Relaxed surfaces of Sr2Bi3O6 (Amm2)

Miller indices refer to the conventional cell with roughly a = 7.3 Å, b = 18.1 Å, c = 6.2 Å. A slab's termination, or an adsorbate's site, needn't be the most stable one. Unless it was free, the lattice is the bulk crystal's, which may come from another functional.

A (010) slab with H added as an adsorbate (12 Bi, 1 H, 24 O and 8 Sr atoms, net moment 1 μB), relaxed in r2SCAN with the first 22 atoms held:
45
Lattice="6.189 0 0 0 14.5366 0 0 0 24.4754" pbc="T T F"
Bi 5.366 2.039 7.013
Bi 5.366 5.229 7.013
O 0.955 2.007 8.049
O 0.955 5.261 8.049
O 1.279 9.134 8.073
O 1.279 12.671 8.073
Bi 2.638 10.902 8.326
Bi 2.556 3.634 8.39
Bi 2.662 7.556 8.37
Bi 2.662 14.249 8.37
O 4.264 2 8.808
O 4.264 5.268 8.808
O 3.986 8.989 9.183
O 3.986 12.816 9.183
Sr 0.014 9.075 10.16
Sr 0.014 12.729 10.16
O 1.867 0.038 10.291
O 1.867 7.23 10.291
O 1.874 10.902 10.292
Sr 0.054 1.823 10.431
O 1.962 3.634 10.36
Sr 0.054 5.446 10.431
Sr 3.197 9.117 11.549
O 5.058 10.857 11.594
Sr 3.079 12.714 11.597
O 4.872 0.044 11.699
O 4.974 3.618 11.718
O 5.002 7.285 11.667
Sr 3.097 1.797 11.768
Sr 3.121 5.463 11.826
O 0.791 12.812 12.74
O 0.888 1.66 12.794
O 0.891 5.466 12.815
O 1.311 9.376 13.189
Bi 5.917 0.043 13.502
Bi 5.825 11.039 13.503
Bi 5.815 3.722 13.628
Bi 5.776 7.068 13.596
O 4.441 5.458 13.926
O 4.191 9.108 13.929
O 4.024 12.485 13.9
O 4.129 2.037 13.984
H 3.724 2.027 14.855
Bi 2.436 9.221 14.986
Bi 2.771 12.261 15.53

A (010) slab with H added as an adsorbate (12 Bi, 1 H, 24 O and 8 Sr atoms, net moment 1 μB), relaxed in r2SCAN with the first 22 atoms held:
45
Lattice="6.189 0 0 0 14.5366 0 0 0 24.4754" pbc="T T F"
Bi 5.366 2.039 7.013
Bi 5.366 5.229 7.013
O 0.955 2.007 8.049
O 0.955 5.261 8.049
O 1.279 9.134 8.073
O 1.279 12.671 8.073
Bi 2.638 10.902 8.326
Bi 2.556 3.634 8.39
Bi 2.662 7.556 8.37
Bi 2.662 14.249 8.37
O 4.264 2 8.808
O 4.264 5.268 8.808
O 3.986 8.989 9.183
O 3.986 12.816 9.183
Sr 0.014 9.075 10.16
Sr 0.014 12.729 10.16
O 1.867 0.038 10.291
O 1.867 7.23 10.291
O 1.874 10.902 10.292
Sr 0.054 1.823 10.431
O 1.962 3.634 10.36
Sr 0.054 5.446 10.431
Sr 3.217 5.478 11.577
O 5.042 7.277 11.63
Sr 3.128 9.111 11.565
O 5.051 10.894 11.597
Sr 3.146 12.696 11.558
O 4.956 3.645 11.672
O 4.962 14.529 11.655
Sr 3.045 1.799 11.845
O 0.792 1.817 12.843
O 1.083 5.432 12.852
O 1.189 9.376 13.19
O 1.114 12.509 13.185
Bi 5.687 0.213 13.609
H 1.645 5.449 13.64
Bi 5.718 10.908 13.589
Bi 5.625 3.556 13.662
Bi 5.452 7.169 13.692
O 4.2 5.487 13.807
O 4.308 1.841 13.912
O 4.042 8.859 13.854
O 4.033 12.753 13.866
Bi 2.301 12.47 15.015
Bi 2.259 9.402 15.091

A (010) slab (12 Bi, 24 O and 8 Sr atoms), relaxed in r2SCAN with the first 22 atoms held:
44
Lattice="6.189 0 0 0 14.5366 0 0 0 24.4754" pbc="T T F"
Bi 5.366 2.039 7.013
Bi 5.366 5.229 7.013
O 0.955 2.007 8.049
O 0.955 5.261 8.049
O 1.279 9.134 8.073
O 1.279 12.671 8.073
Bi 2.638 10.902 8.326
Bi 2.556 3.634 8.39
Bi 2.662 7.556 8.37
Bi 2.662 14.249 8.37
O 4.264 2 8.808
O 4.264 5.268 8.808
O 3.986 8.989 9.183
O 3.986 12.816 9.183
Sr 0.014 9.075 10.16
Sr 0.014 12.729 10.16
O 1.867 0.038 10.291
O 1.867 7.23 10.291
O 1.874 10.902 10.292
Sr 0.054 1.823 10.431
O 1.962 3.634 10.36
Sr 0.054 5.446 10.431
Sr 3.149 9.09 11.544
Sr 3.148 12.714 11.545
O 5.057 10.902 11.614
O 4.969 3.635 11.683
O 4.962 7.306 11.684
O 4.959 14.498 11.687
Sr 3.108 1.808 11.816
Sr 3.109 5.462 11.815
O 0.891 1.72 12.794
O 0.892 5.548 12.792
O 1.171 9.267 13.167
O 1.168 12.539 13.169
Bi 5.755 0.288 13.607
Bi 5.732 3.635 13.648
Bi 5.757 6.981 13.604
Bi 5.649 10.9 13.584
O 4.373 1.867 13.902
O 4.374 5.404 13.901
O 4.05 9.275 13.927
O 4.048 12.524 13.927
Bi 2.272 9.304 14.963
Bi 2.27 12.494 14.963

A (010) slab (12 Bi, 24 O and 8 Sr atoms), relaxed in HSE06+D4 with the first 22 atoms held:
44
Lattice="6.189 0 0 0 14.5366 0 0 0 24.4754" pbc="T T F"
Bi 5.366 2.039 7.013
Bi 5.366 5.229 7.013
O 0.955 2.007 8.049
O 0.955 5.261 8.049
O 1.279 9.134 8.073
O 1.279 12.671 8.073
Bi 2.638 10.902 8.326
Bi 2.556 3.634 8.39
Bi 2.662 7.556 8.37
Bi 2.662 14.249 8.37
O 4.264 2 8.808
O 4.264 5.268 8.808
O 3.986 8.989 9.183
O 3.986 12.816 9.183
Sr 0.014 9.075 10.16
Sr 0.014 12.729 10.16
O 1.867 0.038 10.291
O 1.867 7.23 10.291
O 1.874 10.902 10.292
Sr 0.054 1.823 10.431
O 1.962 3.634 10.36
Sr 0.054 5.446 10.431
Sr 3.147 9.09 11.517
Sr 3.147 12.715 11.517
O 5.055 10.902 11.58
O 4.975 3.634 11.66
O 4.957 7.298 11.665
O 4.957 14.507 11.665
Sr 3.103 1.806 11.798
Sr 3.103 5.462 11.798
O 0.893 1.707 12.771
O 0.893 5.562 12.771
O 1.163 9.264 13.12
O 1.163 12.541 13.12
Bi 5.634 10.902 13.536
Bi 5.757 0.293 13.565
Bi 5.726 3.634 13.609
Bi 5.757 6.975 13.565
O 4.391 1.871 13.861
O 4.391 5.397 13.861
O 4.04 9.307 13.884
O 4.04 12.498 13.884
Bi 2.258 9.326 14.895
Bi 2.258 12.479 14.895

A (010) slab with H added as an adsorbate (12 Bi, 1 H, 24 O and 8 Sr atoms, net moment 1 μB), relaxed in HSE06+D4 with the first 22 atoms held:
45
Lattice="6.189 0 0 0 14.5366 0 0 0 24.4754" pbc="T T F"
Bi 5.366 2.039 7.013
Bi 5.366 5.229 7.013
O 0.955 2.007 8.049
O 0.955 5.261 8.049
O 1.279 9.134 8.073
O 1.279 12.671 8.073
Bi 2.638 10.902 8.326
Bi 2.556 3.634 8.39
Bi 2.662 7.556 8.37
Bi 2.662 14.249 8.37
O 4.264 2 8.808
O 4.264 5.268 8.808
O 3.986 8.989 9.183
O 3.986 12.816 9.183
Sr 0.014 9.075 10.16
Sr 0.014 12.729 10.16
O 1.867 0.038 10.291
O 1.867 7.23 10.291
O 1.874 10.902 10.292
Sr 0.054 1.823 10.431
O 1.962 3.634 10.36
Sr 0.054 5.446 10.431
Sr 3.195 9.122 11.521
O 4.996 7.278 11.645
O 5.058 10.856 11.558
Sr 3.073 12.719 11.568
O 4.865 0.049 11.682
O 4.99 3.624 11.688
Sr 3.096 1.795 11.751
Sr 3.114 5.468 11.807
O 0.772 12.808 12.714
O 0.901 1.617 12.765
O 0.889 5.493 12.796
O 1.295 9.364 13.137
Bi 5.927 0.032 13.459
Bi 5.806 11.031 13.455
Bi 5.801 3.738 13.591
Bi 5.776 7.069 13.553
O 4.459 5.45 13.883
O 4.172 9.118 13.882
O 4.012 12.441 13.854
O 4.127 2.1 13.952
H 3.715 2.093 14.817
Bi 2.415 9.211 14.912
Bi 2.729 12.227 15.446
